Relaxed point defects in Pr2MgPdO6 (P21/c)

Each is one defect in a periodic cell, named by the atoms that it adds and removes. Nearby atoms may have rearranged, and its site needn't be the most stable one. Unless it was free, the lattice is the bulk crystal's, which may come from another functional.

One interstitial Pd atom (Mg8O48Pd9Pr16, charge +4), loosely relaxed in r2SCAN:
81
Lattice="-11.0312 0 0.0074 -5.4951 5.641 7.8486 5.4951 5.641 -7.8486" pbc="T T T"
Pr -2.82 5.285 -5.874
Pr 2.656 5.408 -5.904
O -5.992 5.534 -5.879
O -0.477 5.755 -5.888
O -4.369 3.943 -4.298
O -3.907 6.797 -4.321
O 1.543 6.84 -4.32
O 1.18 4.092 -4.216
Pd -0.032 5.676 -3.954
Mg -2.736 2.873 -3.893
Pd -5.492 5.577 -3.936
Mg -8.278 8.426 -3.881
Mg -8.248 2.84 -3.845
O -1.17 7.333 -3.717
O -1.618 4.504 -3.588
O -6.658 7.187 -3.605
O -7.048 4.411 -3.549
Pr -2.699 6.039 -2.066
O -3.212 2.54 -2.002
Pr -0.173 3.096 -2.009
O -5.01 5.536 -2.029
O 0.409 5.553 -2.024
Pr -8.268 5.803 -1.999
O -3.245 8.511 -2.021
Pr -0.031 8.747 -2.039
O -8.777 2.757 -1.871
Pr -5.547 3.123 -1.878
O -8.724 8.175 -1.874
Pr -5.669 8.666 -1.891
O -1.715 4.444 -0.455
O -1.167 7.371 -0.423
O -1.602 10.102 -0.352
O -1.172 1.606 -0.342
O -7.143 4.527 -0.327
O -7.209 10.004 -0.325
O -6.727 1.786 -0.194
Mg -0.188 5.706 -0.175
O -6.63 7.253 -0.157
Pd -2.776 2.78 -0.051
Mg -5.378 5.647 -0.113
Pd -2.751 8.517 -0.08
Mg -5.555 0.023 0.018
Pd -8.351 2.948 0.049
Mg 0.019 11.228 -0.03
Pd -8.269 8.389 0.055
O -3.825 6.88 0.208
O -3.925 1.2 0.345
O -10.156 3.88 0.308
O -4.361 3.933 0.282
O -9.855 9.55 0.349
O -4.324 9.702 0.273
O -9.391 1.211 0.418
O -9.438 6.525 0.472
Pr -11.104 2.241 1.939
O -2.354 2.908 1.916
Pd -9.812 4.963 1.916
Pr -2.917 5.289 1.91
O -2.439 8.581 1.919
Pr -5.423 2.536 1.961
O -8.146 3.627 1.961
O -5.326 5.741 1.959
O -11.59 5.844 2.011
Pr -7.479 6.116 2.001
Pr -11.12 8.334 1.959
Pr -5.143 8.296 1.961
O -7.704 8.54 1.972
O -9.461 6.475 3.411
O -10.233 3.898 3.547
O -4.348 3.958 3.648
O -3.742 6.784 3.704
Mg -8.3 2.938 3.866
Pd -11.208 5.62 4.043
Pd -5.341 5.64 3.965
O -6.551 7.274 4.087
O -7.019 4.541 4.233
O -12.756 4.491 4.429
O -12.1 7.326 4.37
O -10.66 5.467 5.903
O -5.034 5.523 5.897
Pr -8.231 5.79 5.916
Pr -13.753 6.009 5.984

O in place of one Pr atom (Mg8O49Pd8Pr15, charge -1), loosely relaxed in r2SCAN:
80
Lattice="-11.0312 0 0.0074 -5.4951 5.641 7.8486 5.4951 5.641 -7.8486" pbc="T T T"
Pr 2.725 5.339 -5.861
Pr -2.888 5.392 -5.927
O -5.936 5.727 -5.902
O -0.546 5.728 -5.863
O 1.484 6.919 -4.6
O -4.309 4.065 -4.261
O 1.155 4.068 -4.297
O -3.902 6.809 -4.275
Pd 0.052 5.719 -3.972
Mg 2.752 8.322 -3.988
Mg -2.735 2.847 -3.891
Mg -8.279 2.862 -3.897
Pd -5.51 5.658 -3.948
Mg -2.783 8.453 -3.923
O -6.551 7.346 -3.753
O -6.981 4.354 -3.749
O -1.143 7.277 -3.568
O -1.462 4.473 -3.438
O -3.298 2.739 -1.955
Pr -5.702 3.232 -1.961
O -5.072 5.62 -1.99
Pr -2.744 5.892 -1.965
O 0.747 5.94 -2.01
O -8.905 6.351 -1.966
Pr -5.63 8.598 -1.951
O -8.698 2.664 -1.938
Pr 0.002 3.111 -1.949
O -8.842 7.842 -1.889
O -3.238 8.32 -1.948
Pr -0.201 8.766 -1.95
O -1.148 1.648 -0.428
O -1.518 4.458 -0.447
O -1.192 7.25 -0.396
O -7.196 10.001 -0.436
O -1.658 10.086 -0.38
O -6.672 1.601 -0.35
O -7.015 4.306 -0.172
O -6.581 7.386 -0.122
Pd -8.259 2.79 0.01
Pd -2.723 2.843 -0.049
Mg -5.588 5.674 -0.024
Pd -2.773 8.441 -0.002
Mg -5.516 11.223 -0.008
Mg -10.97 5.685 0.091
Pd -8.299 8.365 0.076
O -9.428 1.173 0.314
O -3.86 1.21 0.309
O -9.85 3.989 0.322
O -4.275 4.047 0.328
O -9.922 9.543 0.329
O -3.885 6.824 0.362
O -4.326 9.636 0.413
O -9.483 6.898 0.688
Pr -5.472 2.598 1.845
Pr -10.942 2.524 1.944
O -2.236 2.977 1.888
O -2.318 8.528 1.931
O -7.842 2.86 1.956
Pr -8.304 5.315 1.951
Pr -2.83 5.351 1.984
O -5.943 5.736 2.023
O -11.544 5.77 2.028
Pr -5.418 8.165 1.981
O -7.778 8.681 1.961
Pr -10.99 8.218 2.092
O -9.876 4.01 3.511
O -4.381 3.983 3.6
O -9.411 6.765 3.637
O -3.896 6.799 3.604
Pd -11.026 5.587 3.955
Pd -5.487 5.625 3.956
O -12.661 4.402 4.314
O -7.109 4.481 4.303
O -12.139 7.223 4.337
O -6.598 7.282 4.315
O -10.549 5.369 5.882
O -4.976 5.463 5.876
Pr -13.661 5.942 5.88
Pr -8.256 5.963 5.879
Mg -5.498 5.619 7.814

O in place of one Pr atom (Mg8O49Pd8Pr15, charge -3), loosely relaxed in r2SCAN:
80
Lattice="-11.0312 0 0.0074 -5.4951 5.641 7.8486 5.4951 5.641 -7.8486" pbc="T T T"
Mg -5.549 5.645 -7.815
Mg -0.032 5.64 -7.835
Pr -2.832 5.341 -5.88
O -0.525 5.822 -5.894
Pr 2.626 5.423 -5.849
O -5.997 5.748 -5.834
O 1.415 6.912 -4.428
O -4.329 4.027 -4.299
O -3.849 6.874 -4.31
O 0.816 3.923 -4.248
Mg -2.752 2.832 -3.906
Mg 2.614 2.856 -3.855
Pd -5.393 5.681 -3.902
Pd -0.103 5.687 -3.937
Mg -8.264 8.258 -3.826
O -6.44 7.391 -3.684
O -6.712 4.286 -3.614
O -1.721 4.557 -3.597
O -1.139 7.37 -3.575
O -8.056 4.837 -3.506
O -4.898 5.509 -1.967
O 0.114 5.61 -1.973
O -8.825 2.537 -1.909
O -3.2 2.714 -1.92
Pr -0.056 3.223 -1.945
Pr -2.577 5.993 -1.898
O -3.269 8.371 -1.902
O -8.698 8.606 -1.915
Pr -5.649 8.722 -1.93
Pr 0.018 8.692 -1.936
Pr -5.561 3.076 -1.842
O -6.728 1.594 -0.357
O -1.151 1.663 -0.35
O -7.016 4.298 -0.275
O -1.62 4.456 -0.258
O -1.168 7.367 -0.285
O -7.145 10.102 -0.317
O -1.663 10.123 -0.315
O -6.57 7.414 -0.195
Mg -5.579 5.666 -0.078
Pd -8.289 2.797 0.002
Pd -2.742 2.824 0.028
Mg -10.956 5.701 0.004
Pd -8.267 8.47 0.029
Pd -2.782 8.497 0.049
O -3.922 1.226 0.316
O -9.442 1.188 0.413
O -9.864 4.007 0.351
O -4.315 4.004 0.385
O -3.857 6.824 0.398
O -9.88 9.632 0.389
O -4.368 9.661 0.418
O -9.486 6.953 0.51
O -7.837 2.971 1.949
Pr -8.349 5.39 1.893
Pr -5.448 8.11 1.945
Pr -10.932 2.532 1.984
Pr -5.499 2.609 1.953
O -2.281 2.885 1.975
Pr -2.814 5.294 2.004
O -5.981 5.705 2.001
O -11.512 5.807 2.007
Pr -11.01 8.229 2.034
O -7.78 8.563 1.977
O -2.346 8.638 2.007
O -9.85 4.08 3.513
O -4.372 4.021 3.584
O -9.413 6.825 3.6
O -3.905 6.775 3.572
Mg -8.267 2.874 3.948
Pd -11.012 5.657 3.941
Pd -5.513 5.633 3.951
O -12.597 4.472 4.262
O -7.099 4.482 4.32
O -6.637 7.268 4.338
O -12.166 7.26 4.352
O -10.525 5.494 5.883
O -5.064 5.478 5.896
Pr -13.738 5.832 5.883
Pr -8.169 5.942 5.895

O in place of one Pr atom (Mg8O49Pd8Pr15, charge -2, atomic moments summing to 0.9 μB), loosely relaxed in r2SCAN:
80
Lattice="-11.0312 0 0.0074 -5.4951 5.641 7.8486 5.4951 5.641 -7.8486" pbc="T T T"
Pr -2.8 5.347 -5.893
Pr 2.589 5.402 -5.903
O -0.474 5.792 -5.906
O -6.057 5.744 -5.827
O 1.478 6.88 -4.4
O 1.089 4.018 -4.287
O -3.891 6.763 -4.296
O -4.505 3.97 -4.192
Mg -2.78 2.828 -3.903
Pd -5.511 5.7 -3.877
Pd -0.051 5.671 -3.946
Mg -8.262 8.313 -3.848
O -6.448 7.44 -3.709
O -1.659 4.498 -3.62
O -1.16 7.308 -3.602
O -7.185 4.639 -3.409
O -8.031 5.343 -2.602
Pr -0.013 3.212 -1.96
O -4.964 5.552 -1.964
O 0.147 5.599 -1.988
Pr 0.024 8.664 -1.956
O -8.768 2.549 -1.947
O -3.224 2.703 -1.93
Pr -5.554 3.119 -1.877
Pr -2.595 5.948 -1.928
O -3.267 8.328 -1.909
O -8.687 8.616 -1.923
Pr -5.644 8.713 -1.923
O -6.693 1.605 -0.365
O -1.133 1.671 -0.374
O -7.04 4.308 -0.26
O -1.619 4.439 -0.292
O -1.174 7.335 -0.319
O -7.146 10.113 -0.306
O -1.666 10.11 -0.35
O -6.566 7.431 -0.173
Mg -5.579 5.686 -0.056
Pd -8.279 2.773 -0.013
Pd -2.739 2.813 0.008
Mg -10.953 5.681 -0.015
Pd -8.265 8.473 0.022
Pd -2.769 8.484 0.039
Mg -0.027 11.263 0.014
O -3.891 1.197 0.31
O -9.869 3.973 0.321
O -9.428 1.153 0.374
O -4.327 3.986 0.356
O -3.863 6.831 0.417
O -9.879 9.636 0.379
O -4.358 9.644 0.413
O -9.464 6.931 0.475
Pr -10.953 2.52 1.949
Pr -5.5 2.583 1.933
O -7.856 2.897 1.941
Pr -8.341 5.352 1.868
O -2.28 2.896 1.95
Pr -2.802 5.292 1.977
O -5.983 5.727 1.99
O -11.493 5.778 1.985
Pr -5.47 8.146 1.977
Pr -10.949 8.172 1.982
O -7.822 8.595 1.981
O -2.27 8.648 2
O -9.869 4.05 3.497
O -4.385 3.993 3.56
O -9.376 6.786 3.575
O -3.9 6.754 3.556
Mg -8.287 2.84 3.944
Pd -5.507 5.616 3.929
Pd -11 5.65 3.922
Mg -2.81 8.38 3.941
O -12.61 4.502 4.247
O -7.1 4.461 4.275
O -12.114 7.316 4.309
O -6.595 7.287 4.306
O -10.51 5.473 5.86
O -5.07 5.453 5.874
Pr -13.755 5.81 5.89
Pr -8.154 5.935 5.86
Mg -11.007 5.639 7.828

O in place of one Pr atom (Mg8O49Pd8Pr15, charge -4, atomic moments summing to 1 μB), loosely relaxed in r2SCAN:
80
Lattice="-11.0312 0 0.0074 -5.4951 5.641 7.8486 5.4951 5.641 -7.8486" pbc="T T T"
Pr -2.819 5.376 -5.864
O -5.985 5.656 -5.89
O -0.484 5.707 -5.899
Pr 2.673 5.329 -5.762
O 1.447 6.902 -4.461
O -3.93 6.787 -4.275
O -4.366 4.022 -4.196
O 1.12 4.032 -4.217
Mg 2.73 8.352 -4.049
Mg -8.276 2.801 -3.875
Pd -5.533 5.638 -3.933
Pd -0.035 5.668 -3.923
Mg -2.811 8.445 -3.907
Mg -2.745 2.816 -3.847
O -6.563 7.349 -3.811
O -7.045 4.375 -3.688
O -1.203 7.255 -3.593
O -1.6 4.477 -3.525
O -8.968 9.068 -2.335
O -8.701 2.582 -1.958
O 0.239 5.637 -1.969
O -5.06 5.659 -1.974
Pr -5.681 8.54 -1.971
Pr -0.167 8.684 -1.981
O -3.328 2.694 -1.928
Pr -5.742 3.224 -1.92
Pr 0.078 3.247 -1.889
Pr -2.668 5.902 -1.942
O -3.257 8.294 -1.922
O -8.398 7.88 -1.681
O -6.489 1.507 -0.435
O -1.106 1.678 -0.368
O -7.111 9.993 -0.359
O -1.622 10.046 -0.384
O -1.687 4.478 -0.32
O -1.197 7.284 -0.341
O -7.028 4.313 -0.146
Pd -8.264 2.737 0.017
Pd -2.749 2.807 -0.022
Mg -10.979 5.722 0.021
Mg -5.58 5.656 0.009
O -6.485 7.411 -0.041
Pd -2.771 8.442 0.034
Mg -11.014 11.215 -0.014
Mg -5.444 11.173 -0.037
Pd -8.205 8.368 0.178
O -9.409 1.084 0.343
O -3.778 1.103 0.33
O -4.347 3.978 0.298
O -10.028 4.028 0.37
O -3.87 6.804 0.392
O -9.846 9.55 0.404
O -4.299 9.622 0.494
O -9.456 6.897 0.668
Pr -5.516 2.501 1.801
Pr -10.926 2.469 1.901
O -2.241 2.939 1.894
Pr -8.367 5.239 1.895
Pr -2.807 5.33 1.949
O -7.844 2.802 1.994
O -11.531 5.842 2.027
O -6.042 5.81 2.025
Pr -5.436 8.172 2.045
O -2.294 8.546 1.965
Pr -10.956 8.217 2.087
O -7.764 8.696 2.09
O -4.439 4.054 3.32
O -9.869 3.983 3.461
O -9.334 6.749 3.634
O -3.905 6.781 3.554
Pd -10.971 5.585 3.935
Pd -5.516 5.634 3.925
O -12.574 4.448 4.237
O -7.109 4.447 4.315
O -12.102 7.21 4.344
O -6.575 7.306 4.398
O -10.443 5.248 5.849
O -5.045 5.468 5.865
Pr -13.667 5.857 5.911
Pr -8.165 5.963 5.894

O in place of one Mg atom (Mg7O49Pd8Pr16, charge +2), loosely relaxed in r2SCAN:
80
Lattice="-11.0312 0 0.0074 -5.4951 5.641 7.8486 5.4951 5.641 -7.8486" pbc="T T T"
O -5.517 5.659 -7.799
Pr -2.816 5.308 -5.863
Pr 2.625 5.344 -5.888
O -6.059 5.784 -5.879
O -0.477 5.777 -5.868
O -4.396 3.995 -4.284
O 1.105 4.024 -4.271
O -3.903 6.777 -4.285
O 1.598 6.801 -4.279
Pd -5.497 5.625 -3.943
Pd -0.011 5.664 -3.926
O -7.104 4.469 -3.589
O -1.613 4.499 -3.588
O -6.63 7.255 -3.591
O -1.109 7.299 -3.556
Pr -5.587 3.093 -1.973
Pr -0.054 3.161 -2.005
O -5.086 5.541 -2.004
O 0.458 5.541 -1.989
Pr -8.22 5.918 -1.988
Pr -2.685 5.931 -1.973
Pr -5.578 8.737 -1.973
O -8.737 2.716 -1.945
O -3.24 2.721 -1.934
O -8.74 8.324 -1.934
O -3.231 8.319 -1.925
Pr -0.069 8.774 -1.912
O -6.69 1.655 -0.375
O -1.173 1.771 -0.411
O -1.639 4.456 -0.356
O -7.14 10.068 -0.364
O -1.725 10.066 -0.412
O -7.133 4.43 -0.349
O -6.689 7.268 -0.333
O -1.162 7.292 -0.326
Mg -5.514 0.001 0.002
Pd -8.279 2.835 -0.023
Pd -2.768 2.833 0.015
Mg -11.029 5.642 0.007
Mg -5.516 5.639 0.004
Pd -2.755 8.443 0.026
Pd -8.258 8.452 -0.007
O -9.869 3.989 0.332
O -4.344 4.008 0.336
O -9.311 1.212 0.441
O -3.889 1.216 0.372
O -9.387 6.826 0.365
O -3.9 6.841 0.352
O -9.857 9.508 0.424
O -4.347 9.621 0.379
Pr -10.962 2.527 1.931
O -7.802 2.959 1.93
O -2.289 2.961 1.942
O -7.783 8.559 1.942
Pr -5.451 2.548 1.982
Pr -8.341 5.353 1.983
Pr -2.809 5.367 1.99
O -11.485 5.735 1.996
O -5.947 5.734 2.007
Pr -10.979 8.115 2.013
Pr -5.437 8.177 1.98
O -2.296 8.561 1.951
O -9.913 3.985 3.566
O -4.393 4.026 3.593
O -9.416 6.784 3.593
O -3.921 6.812 3.591
Mg -8.259 2.82 3.929
Mg -2.747 2.82 3.924
Pd -11.014 5.618 3.935
Pd -5.524 5.655 3.95
Mg -13.777 8.46 3.932
Mg -8.261 8.458 3.928
O -12.62 4.476 4.288
O -7.12 4.502 4.295
O -12.134 7.255 4.278
O -6.63 7.284 4.291
O -10.542 5.507 5.876
O -4.974 5.508 5.883
Pr -13.665 5.928 5.888
Pr -8.196 5.967 5.878

O in place of one Mg atom (Mg7O49Pd8Pr16, charge -2), loosely relaxed in r2SCAN:
80
Lattice="-11.0312 0 0.0074 -5.4951 5.641 7.8486 5.4951 5.641 -7.8486" pbc="T T T"
Mg 0.016 5.616 -7.776
Pr -2.985 5.29 -5.943
Pr 2.807 5.343 -5.899
O -5.887 5.641 -5.799
O -0.587 5.744 -5.831
O 1.118 4.025 -4.31
O -3.889 6.784 -4.258
O 1.592 6.785 -4.304
O -4.398 3.984 -4.215
Mg -2.752 2.803 -3.888
Pd -5.501 5.631 -3.88
Pd -0.019 5.632 -3.905
Mg -2.733 8.47 -3.904
O -7.114 4.472 -3.559
O -6.655 7.259 -3.588
O -1.591 4.445 -3.507
O -1.093 7.295 -3.465
O 0.469 5.44 -1.965
Pr -2.668 5.95 -1.963
Pr -8.242 5.952 -1.997
Pr -5.573 8.728 -1.982
O -8.744 2.683 -1.936
O -3.233 2.698 -1.905
Pr -0.073 3.051 -1.888
Pr -5.555 3.181 -1.92
O -5.002 5.549 -1.939
O -8.797 8.332 -1.941
O -3.238 8.341 -1.916
Pr -0.134 8.943 -1.731
O -7.182 4.519 -0.42
O -6.653 7.3 -0.428
O -6.602 1.704 -0.31
O -1.68 4.488 -0.313
O -1.18 7.293 -0.286
O -7.13 10.059 -0.297
O -1.249 1.779 -0.228
O -1.8 10.016 -0.217
Pd -8.234 2.854 0.011
Mg -0.006 5.639 -0.001
Mg -5.562 5.651 0.015
Pd -8.273 8.414 0
Pd -2.813 2.864 0.056
Pd -2.832 8.409 0.054
O -9.272 1.232 0.346
O -9.409 6.807 0.338
O -3.869 1.173 0.414
O -9.893 3.948 0.352
O -4.492 3.97 0.368
O -3.919 6.742 0.372
O -9.846 9.517 0.367
O -4.409 9.582 0.364
Pr -10.946 2.361 1.871
Pr -2.78 5.367 1.925
O -6.17 5.853 1.924
Pr -5.447 2.486 1.992
O -7.771 2.997 1.958
O -2.255 2.95 1.969
Pr -8.436 5.346 1.977
O -11.45 5.801 2.009
Pr -10.973 8.209 1.991
Pr -5.493 8.208 1.954
O -7.845 8.533 1.963
O -2.294 8.548 1.978
O -4.334 4.074 3.36
O -3.953 6.863 3.381
O -9.926 3.974 3.554
O -9.42 6.799 3.607
Pd -5.491 5.654 3.772
Mg -2.777 2.85 3.926
Mg -2.777 8.453 3.934
Pd -11.007 5.63 3.956
O -12.614 4.477 4.334
O -7.067 4.485 4.327
O -12.127 7.274 4.344
O -6.602 7.266 4.317
O -4.663 5.495 5.514
O -10.561 5.503 5.91
Pr -13.47 5.982 5.993
Pr -8.102 5.956 5.993
O -5.648 5.686 6.521

O in place of one Mg atom (Mg7O49Pd8Pr16, charge -4), loosely relaxed in r2SCAN:
80
Lattice="-11.0312 0 0.0074 -5.4951 5.641 7.8486 5.4951 5.641 -7.8486" pbc="T T T"
O -5.524 5.647 -7.828
Pr -2.992 5.277 -5.992
Pr 2.787 5.333 -5.944
O -0.59 5.756 -5.853
O -5.911 5.602 -5.758
O -4.388 3.975 -4.277
O 1.113 4.009 -4.329
O -3.88 6.779 -4.322
O 1.615 6.764 -4.332
Mg -8.281 2.821 -3.917
Mg -2.767 2.82 -3.919
Pd -0.009 5.632 -3.926
Mg 2.749 8.46 -3.924
Pd -5.491 5.617 -3.846
O -6.655 7.258 -3.554
O -7.115 4.459 -3.532
O -1.585 4.459 -3.519
O -1.062 7.319 -3.491
O -8.726 2.703 -1.951
O 0.495 5.449 -1.987
Pr -2.635 5.945 -1.959
Pr -8.2 5.962 -1.98
O -3.278 8.29 -1.953
O -8.783 8.361 -1.954
Pr -5.587 8.793 -2.011
O -3.252 2.728 -1.935
Pr -0.036 3.064 -1.94
Pr -5.582 3.155 -1.919
O -4.865 5.447 -1.869
Pr -0.088 8.988 -1.787
O -7.127 4.572 -0.472
O -6.528 7.311 -0.484
O -7.169 10.117 -0.37
O -6.605 1.686 -0.338
O -1.232 1.792 -0.318
O -1.659 4.506 -0.322
O -1.136 7.33 -0.333
O -1.773 10.021 -0.296
Mg -5.514 -0.001 0.003
Pd -8.192 2.874 -0.001
Pd -2.811 2.887 0.022
Mg -11.03 5.639 0.008
Mg -5.511 5.642 0.005
Pd -8.219 8.393 -0.016
Pd -2.832 8.409 0.01
O -9.255 1.263 0.298
O -9.892 3.951 0.339
O -9.37 6.774 0.331
O -9.799 9.487 0.325
O -4.42 9.596 0.347
O -3.86 1.163 0.379
O -4.497 3.974 0.497
O -3.896 6.718 0.482
Pr -10.939 2.291 1.791
O -6.157 5.835 1.882
Pr -5.448 8.131 1.929
Pr -10.993 8.215 1.949
O -7.78 8.551 1.943
Pr -5.441 2.486 2.018
O -2.246 2.917 1.962
O -7.747 2.99 1.962
Pr -8.39 5.332 1.966
Pr -2.829 5.318 1.991
O -11.525 5.832 1.995
O -2.3 8.58 1.958
O -9.966 3.961 3.498
O -9.442 6.818 3.528
O -3.914 6.823 3.543
O -4.375 4.021 3.563
Mg -8.262 2.82 3.928
Pd -11.021 5.646 3.933
Pd -5.536 5.663 3.858
O -12.646 4.516 4.337
O -7.148 4.502 4.329
O -12.14 7.273 4.337
O -6.64 7.305 4.286
O -5.118 5.678 5.77
O -10.439 5.521 5.861
Pr -13.815 5.947 5.951
Pr -8.042 6.004 5.996

O in place of one Mg atom (Mg7O49Pd8Pr16, charge -1, atomic moments summing to 0.9 μB), loosely relaxed in r2SCAN:
80
Lattice="-11.0312 0 0.0074 -5.4951 5.641 7.8486 5.4951 5.641 -7.8486" pbc="T T T"
Mg 0.013 5.614 -7.775
Pr -2.994 5.29 -5.959
Pr 2.815 5.345 -5.903
O -5.882 5.647 -5.806
O -0.583 5.743 -5.84
O 1.117 4.023 -4.305
O -3.891 6.782 -4.267
O 1.591 6.788 -4.319
O -4.395 3.987 -4.221
Mg -2.752 2.806 -3.896
Mg 2.723 2.816 -3.919
Pd -5.502 5.631 -3.888
Pd -0.015 5.635 -3.92
Mg -2.746 8.464 -3.915
O -7.112 4.471 -3.564
O -6.653 7.258 -3.585
O -1.582 4.444 -3.515
O -1.102 7.284 -3.491
O 0.477 5.496 -1.974
Pr -8.216 5.944 -1.989
Pr -2.694 5.927 -1.978
O -8.795 8.338 -1.95
Pr -5.58 8.723 -1.98
O -8.738 2.691 -1.936
O -3.235 2.703 -1.913
Pr -0.063 3.128 -1.911
Pr -5.563 3.179 -1.929
O -5.018 5.548 -1.936
O -3.242 8.327 -1.926
Pr -0.125 8.763 -1.802
O -7.162 4.512 -0.399
O -6.651 7.294 -0.405
O -6.605 1.699 -0.318
O -1.678 4.494 -0.325
O -1.188 7.276 -0.31
O -1.776 10.025 -0.259
O -7.132 10.058 -0.306
O -1.186 1.814 -0.232
Pd -8.231 2.855 0.01
Pd -2.795 2.864 0.036
Mg -5.543 5.649 0.024
Mg -0.006 5.639 0.004
Pd -8.276 8.416 -0.005
Pd -2.819 8.412 0.035
O -9.28 1.235 0.327
O -9.88 3.963 0.344
O -9.408 6.81 0.33
O -9.862 9.511 0.331
O -3.851 1.169 0.389
O -4.454 3.966 0.373
O -3.914 6.767 0.394
O -4.393 9.585 0.356
Pr -10.935 2.375 1.874
Pr -2.781 5.364 1.95
Pr -5.439 2.49 1.983
O -7.769 3 1.959
O -2.258 2.956 1.957
Pr -8.429 5.353 1.964
O -11.451 5.806 2.003
O -6.123 5.819 1.97
Pr -10.969 8.218 1.986
Pr -5.48 8.21 1.959
O -7.84 8.524 1.955
O -2.293 8.548 1.964
O -4.355 4.061 3.441
O -3.959 6.847 3.442
O -9.916 3.988 3.551
O -9.413 6.791 3.616
Pd -5.514 5.65 3.826
Mg -2.764 2.838 3.916
Pd -11.012 5.631 3.945
O -12.623 4.483 4.315
O -12.132 7.273 4.332
O -7.055 4.466 4.385
O -6.615 7.253 4.354
O -4.768 5.544 5.633
O -10.59 5.504 5.904
Pr -8.189 5.949 5.969
Pr -13.458 5.986 5.985
O -5.707 5.728 6.625

O in place of one Mg atom (Mg7O49Pd8Pr16, charge -3, atomic moments summing to 0.9 μB), loosely relaxed in r2SCAN:
80
Lattice="-11.0312 0 0.0074 -5.4951 5.641 7.8486 5.4951 5.641 -7.8486" pbc="T T T"
O -5.53 5.647 -7.827
Pr -2.961 5.278 -5.979
Pr 2.754 5.324 -5.935
O -0.571 5.765 -5.858
O -5.957 5.626 -5.738
O -4.392 3.981 -4.277
O 1.118 4.018 -4.324
O -3.89 6.773 -4.322
O 1.611 6.776 -4.328
Mg -8.281 2.82 -3.917
Mg -2.767 2.82 -3.92
Pd -5.495 5.615 -3.855
Pd -0.01 5.643 -3.928
Mg -8.282 8.46 -3.916
Mg -2.767 8.46 -3.921
O -7.106 4.455 -3.531
O -1.59 4.467 -3.537
O -6.652 7.249 -3.547
O -1.07 7.319 -3.494
Pr -0.023 3.086 -1.962
O 0.485 5.467 -1.987
Pr -8.208 5.95 -1.976
Pr -2.641 5.944 -1.968
O -3.278 8.291 -1.954
Pr -5.587 8.782 -2.003
O -8.71 2.72 -1.949
O -3.262 2.744 -1.937
Pr -5.592 3.147 -1.928
O -4.91 5.483 -1.905
O -8.777 8.35 -1.942
Pr -0.087 8.968 -1.788
O -7.117 4.561 -0.451
O -1.226 1.835 -0.366
O -6.566 7.317 -0.445
O -7.177 10.106 -0.358
O -6.605 1.687 -0.338
O -1.672 4.51 -0.324
O -1.148 7.32 -0.33
O -1.787 10.011 -0.302
Mg -5.515 -0.001 0.003
Pd -8.19 2.877 0.001
Pd -2.806 2.889 0.012
Mg -11.03 5.64 0.008
Mg -5.512 5.642 0.004
Pd -8.223 8.391 -0.004
Pd -2.837 8.406 0.006
O -9.24 1.273 0.307
O -9.88 3.961 0.337
O -9.356 6.77 0.332
O -4.422 9.594 0.347
O -3.852 1.176 0.366
O -9.804 9.445 0.37
O -4.46 3.966 0.457
O -3.907 6.725 0.46
Pr -10.942 2.31 1.794
O -6.113 5.798 1.916
Pr -5.438 8.135 1.937
O -7.768 8.537 1.945
Pr -5.441 2.498 2.012
O -2.251 2.929 1.95
O -7.75 2.99 1.962
Pr -8.385 5.336 1.975
Pr -2.82 5.33 1.986
O -11.513 5.814 1.995
Pr -11.004 8.194 1.97
O -2.316 8.561 1.956
O -9.958 3.96 3.501
O -9.437 6.812 3.546
O -3.922 6.825 3.543
O -4.377 4.03 3.558
Pd -11.018 5.636 3.936
Pd -5.533 5.664 3.866
O -12.64 4.504 4.335
O -7.139 4.507 4.328
O -12.145 7.263 4.332
O -6.636 7.3 4.285
O -5.075 5.654 5.751
O -10.458 5.514 5.865
Pr -13.784 5.957 5.942
Pr -8.068 6.002 5.985

O in place of one Pd atom (Mg8O49Pd7Pr16, charge -2), loosely relaxed in r2SCAN:
80
Lattice="-11.0312 0 0.0074 -5.4951 5.641 7.8486 5.4951 5.641 -7.8486" pbc="T T T"
Mg -0.045 5.628 -7.808
O -5.996 5.614 -5.96
Pr 2.784 5.391 -5.925
O -0.535 5.761 -5.848
Pr -3.007 5.295 -5.704
O -4.265 3.812 -4.275
O 1.184 4.041 -4.291
O 1.636 6.8 -4.29
O -3.765 6.847 -4.183
Pd 0.031 5.645 -3.929
O -1.558 4.475 -3.557
O -1.05 7.301 -3.571
O -6.714 7.593 -3.588
O -6.959 4.361 -3.341
O -6.016 5.501 -3.087
Pr -2.745 5.961 -2.089
O -3.12 2.665 -1.952
Pr -5.427 2.899 -1.989
O 0.505 5.53 -1.974
Pr -8.197 6.066 -1.999
Pr -5.605 8.818 -2.043
O -8.829 2.638 -1.929
Pr -0.111 3.141 -1.896
O -5.094 5.261 -1.925
O -8.805 8.441 -1.941
O -3.236 8.356 -1.936
Pr -0.095 8.743 -1.941
O -1.18 1.627 -0.372
O -1.669 4.478 -0.386
O -6.643 7.297 -0.448
O -1.217 7.256 -0.426
O -1.619 10.041 -0.411
O -7.101 10.071 -0.417
O -6.671 1.688 -0.346
O -7.275 4.52 -0.345
Pd -8.311 2.829 0.015
Pd -2.74 2.822 -0.001
Mg -5.589 5.594 0.045
Mg -0.009 5.66 0.007
Pd -8.24 8.474 -0.018
Pd -2.766 8.45 -0.012
O -4.367 3.974 0.335
O -3.921 6.824 0.327
O -9.39 6.858 0.316
O -9.359 1.152 0.403
O -3.878 1.189 0.352
O -9.957 3.92 0.424
O -9.825 9.621 0.363
O -4.32 9.664 0.357
Pr -5.453 2.502 1.942
O -7.762 3.015 1.928
O -2.273 2.956 1.921
Pr -8.411 5.34 1.924
Pr -2.77 5.361 1.912
Pr -5.385 8.197 1.934
O -7.694 8.522 1.903
O -6.038 5.795 1.983
O -11.476 5.885 1.978
Pr -10.965 8.333 2.039
O -2.301 8.607 1.966
Pr -10.954 2.249 2.201
O -4.409 4.021 3.49
O -3.922 6.798 3.498
O -9.919 4.03 3.604
O -9.344 6.717 3.638
Mg -8.219 2.839 3.898
Mg -2.788 2.932 3.907
Pd -5.504 5.641 3.901
Pd -11.032 5.685 3.913
Mg -8.185 8.382 3.88
Mg -2.799 8.405 3.945
O -12.719 4.659 4.225
O -7.085 4.472 4.293
O -12.15 7.313 4.277
O -6.577 7.266 4.317
O -5.025 5.501 5.853
O -10.568 5.622 5.871
Pr -8.177 5.9 5.871
Pr -13.73 5.929 5.952
Mg -5.483 5.64 7.83
